Relaxed structures: Ni(111) on HfSiO4(100) (zircon structure)

The metal film is strained to fit the substrate, and the learned potential PET-MAD placed it. DFT then relaxed the substrate's upper half and the film's two nearest planes, with the rest of the film rigid.

The substrate's slab alone (12 Hf, 48 O and 12 Si atoms), relaxed in r2SCAN+rVV10:
72
Lattice="5.9641 6.5666 0 -5.9641 6.5666 0 0 0 27.7225" pbc="T T F"
O -2.481 4.925 5.5
O 3.483 4.925 5.5
O -3.484 8.208 5.5
O 2.48 8.208 5.5
O -1.126 2.825 6.553
O 1.126 3.742 6.553
Si -3.69 4.925 6.557
Si 2.274 4.925 6.557
O -4.838 6.108 6.553
O 1.126 6.108 6.553
O -1.126 7.025 6.553
O 4.838 7.025 6.553
Si -2.275 8.208 6.557
Si 3.689 8.208 6.557
O -1.126 9.391 6.553
O 1.126 10.308 6.553
Hf 0.808 1.641 6.723
Hf -0.808 4.925 6.723
Hf 0.808 8.208 6.723
Hf -0.808 11.491 6.723
O -2.705 4.925 7.901
O 3.259 4.925 7.901
O -3.259 8.208 7.901
O 2.705 8.208 7.901
O 0.346 1.642 8.747
O -0.346 4.925 8.747
O 0.346 8.208 8.747
O -0.347 11.492 8.747
Si -0.745 1.642 9.956
O -1.82 2.856 9.956
O 1.82 3.711 9.956
Hf -2.236 4.925 9.956
Si 0.746 4.925 9.956
Hf 3.728 4.925 9.956
O -4.144 6.139 9.956
O 1.82 6.139 9.956
O -1.82 6.994 9.956
O 4.144 6.994 9.956
Hf -3.727 8.208 9.956
Si -0.745 8.208 9.956
Hf 2.237 8.208 9.956
O -1.82 9.423 9.956
O 1.82 10.277 9.956
Si 0.746 11.492 9.956
O 0.346 1.642 11.165
O -0.347 4.925 11.165
O 0.347 8.208 11.165
O -0.347 11.492 11.165
O -2.705 4.925 12.011
O 3.259 4.925 12.011
O -3.259 8.208 12.011
O 2.705 8.208 12.011
Hf 0.808 1.642 13.189
Hf -0.808 4.925 13.189
Hf 0.808 8.208 13.189
Hf -0.808 11.492 13.189
O -1.126 2.825 13.358
O 1.125 3.742 13.358
Si -3.69 4.925 13.354
Si 2.274 4.925 13.354
O -4.839 6.108 13.358
O 1.125 6.108 13.358
O -1.126 7.025 13.359
O 4.838 7.025 13.359
Si -2.275 8.208 13.354
Si 3.689 8.208 13.354
O -1.126 9.391 13.358
O 1.125 10.308 13.358
O -2.481 4.925 14.411
O 3.483 4.925 14.411
O -3.484 8.208 14.411
O 2.48 8.208 14.411

The strained film alone (60 Ni atoms), relaxed in r2SCAN+rVV10:
60
Lattice="5.9641 6.5666 0 -5.9641 6.5666 0 0 0 27.7225" pbc="T T F"
Ni 0.726 1.12 16.63
Ni -2.853 3.309 16.63
Ni -0.467 3.309 16.63
Ni 1.918 3.309 16.63
Ni -4.046 5.498 16.63
Ni -1.66 5.498 16.63
Ni 0.726 5.497 16.63
Ni 3.111 5.497 16.63
Ni -2.853 7.686 16.63
Ni -0.467 7.686 16.63
Ni 1.918 7.686 16.63
Ni 4.304 7.686 16.63
Ni -1.66 9.875 16.63
Ni 0.726 9.875 16.63
Ni -0.467 12.064 16.63
Ni -0.467 1.889 18.61
Ni -1.66 4.077 18.61
Ni 0.726 4.077 18.61
Ni 3.112 4.077 18.61
Ni -5.238 6.266 18.61
Ni -2.853 6.266 18.61
Ni -0.467 6.266 18.61
Ni 1.919 6.266 18.61
Ni 4.304 6.266 18.61
Ni -4.045 8.455 18.61
Ni -1.66 8.455 18.61
Ni 0.726 8.455 18.61
Ni 3.112 8.455 18.61
Ni -0.467 10.644 18.61
Ni 1.919 10.644 18.61
Ni -1.66 2.657 20.599
Ni 0.726 2.657 20.599
Ni -2.853 4.846 20.599
Ni -0.467 4.846 20.599
Ni 1.919 4.846 20.599
Ni 4.304 4.846 20.599
Ni -4.045 7.035 20.599
Ni -1.66 7.035 20.599
Ni 0.726 7.035 20.599
Ni 3.112 7.035 20.599
Ni 5.497 7.035 20.599
Ni -2.853 9.224 20.599
Ni -0.467 9.224 20.599
Ni 1.919 9.224 20.599
Ni 0.726 11.413 20.599
Ni 0.726 1.198 22.6
Ni -2.853 3.387 22.6
Ni -0.467 3.387 22.6
Ni 1.919 3.387 22.6
Ni -4.045 5.576 22.6
Ni -1.66 5.576 22.6
Ni 0.726 5.576 22.6
Ni 3.112 5.576 22.6
Ni -2.853 7.765 22.6
Ni -0.467 7.765 22.6
Ni 1.919 7.764 22.6
Ni 4.304 7.765 22.6
Ni -1.66 9.953 22.6
Ni 0.726 9.953 22.6
Ni -0.467 12.142 22.6
